Relaxed structures: Pm-3m RbHgF3(110) on P42/mnm SnO2(100)

1 cell of RbHgF3(110) on 2 of SnO2(100), with [001] along [010]; the film is strained by +4.9% and +0.1% in the plane and −2.2% along its normal. The learned potential PET-MAD placed the film on the substrate, for up to three pairs of terminations. DFT then relaxed up to 6 Å on each side of the interface, with the rest of the substrate held and the rest of the film rigid, and the same atoms of each slab alone.

The interface (21 F, 7 Hg, 32 O, 7 Rb and 16 Sn atoms), relaxed in r2SCAN+rVV10:
83
Lattice="0 4.7519 0 -6.4097 0 0 0 0 53.76" pbc="T T F"
O -3.206 1.725 6.648
O -0.001 1.725 6.648
Sn -4.808 2.321 7.683
Sn -1.603 2.321 7.683
O -3.205 3.425 8.542
O 0 3.425 8.542
O -4.809 0.973 9.2
O -1.604 0.973 9.2
Sn -3.206 0.005 10.085
Sn -0.001 0.005 10.085
O -4.809 3.822 10.992
O -1.604 3.822 10.992
O -3.205 1.451 11.544
O 0 1.451 11.544
Sn -4.807 2.376 12.457
Sn -1.602 2.376 12.457
O -3.205 3.3 13.38
O 0 3.3 13.38
O -4.807 0.923 13.909
O -1.602 0.923 13.909
Sn -3.205 0 14.832
Sn 0 0 14.832
O -4.807 3.828 15.756
O -1.602 3.828 15.756
O -3.205 1.452 16.285
O 0 1.452 16.285
Sn -4.807 2.376 17.208
Sn -1.602 2.376 17.208
O -3.205 3.3 18.132
O 0 3.3 18.132
O -4.807 0.923 18.661
O -1.602 0.923 18.661
Sn -3.205 0 19.584
Sn 0 0 19.584
O -4.811 3.834 20.502
O -1.599 3.831 20.508
O -3.199 1.456 21.026
O -0.005 1.457 21.033
Sn -4.818 2.381 21.942
Sn -1.59 2.372 21.961
O -3.202 3.285 22.838
O -6.408 3.326 22.906
O -4.79 0.973 23.397
O -1.623 0.956 23.45
Sn -3.217 4.691 24.251
Sn -6.374 0.02 24.416
O -1.647 3.965 25.312
O -4.719 4.066 25.385
F -0.042 1.544 25.694
Hg -1.826 2.951 27.161
F -2.106 0.891 27.788
Rb -4.968 0.782 27.865
F -3.464 3.194 28.811
F -0.209 3.181 28.807
Hg -5.026 3.114 30.428
Rb -1.799 0.661 30.552
F -5.069 0.743 30.653
F -3.418 3.098 31.99
F -0.213 3.098 31.99
Rb -5.02 0.722 33.556
F -1.815 0.722 33.556
Hg -1.815 3.098 33.556
F -3.418 3.098 35.123
F -0.213 3.098 35.123
F -5.02 0.722 36.689
Rb -1.815 0.722 36.689
Hg -5.02 3.098 36.689
F -3.418 3.098 38.255
F -0.213 3.098 38.255
Rb -5.02 0.722 39.822
F -1.815 0.722 39.822
Hg -1.815 3.098 39.822
F -3.418 3.098 41.388
F -0.213 3.098 41.388
Rb -1.721 0.716 42.751
F -4.856 0.725 42.859
Hg -4.963 3.101 42.986
F -0.401 3.082 44.163
F -3.932 3.103 45.139
F -2.064 0.724 45.547
Rb -5.541 0.73 45.851
Hg -2.007 3.099 45.992
F -0.262 3.109 47.078

The strained slab of Pm-3m RbHgF3(110) alone (21 F, 7 Hg and 7 Rb atoms), relaxed in r2SCAN+rVV10:
35
Lattice="0 4.7519 0 -6.4097 0 0 0 0 34.56" pbc="T T F"
F -0.245 3.107 6.915
Hg -1.985 3.107 8.008
Rb -5.509 0.73 8.114
F -2.038 0.731 8.426
F -3.918 3.107 8.856
F -0.402 3.108 9.819
Hg -4.946 3.107 10.985
F -4.86 0.731 11.09
Rb -1.677 0.726 11.205
F -3.399 3.106 12.582
F -0.194 3.106 12.582
Rb -5.002 0.73 14.148
F -1.797 0.73 14.148
Hg -1.797 3.106 14.148
F -3.399 3.106 15.714
F -0.194 3.106 15.714
F -5.002 0.73 17.28
Rb -1.797 0.73 17.28
Hg -5.002 3.106 17.28
F -3.399 3.106 18.847
F -0.194 3.106 18.847
Rb -5.002 0.73 20.413
F -1.797 0.73 20.413
Hg -1.797 3.106 20.413
F -3.399 3.106 21.979
F -0.194 3.106 21.979
Rb -1.702 0.725 23.342
F -4.838 0.733 23.45
Hg -4.944 3.109 23.578
F -0.383 3.09 24.754
F -3.913 3.111 25.731
F -2.045 0.732 26.139
Rb -5.522 0.738 26.442
Hg -1.989 3.108 26.583
F -0.243 3.118 27.669
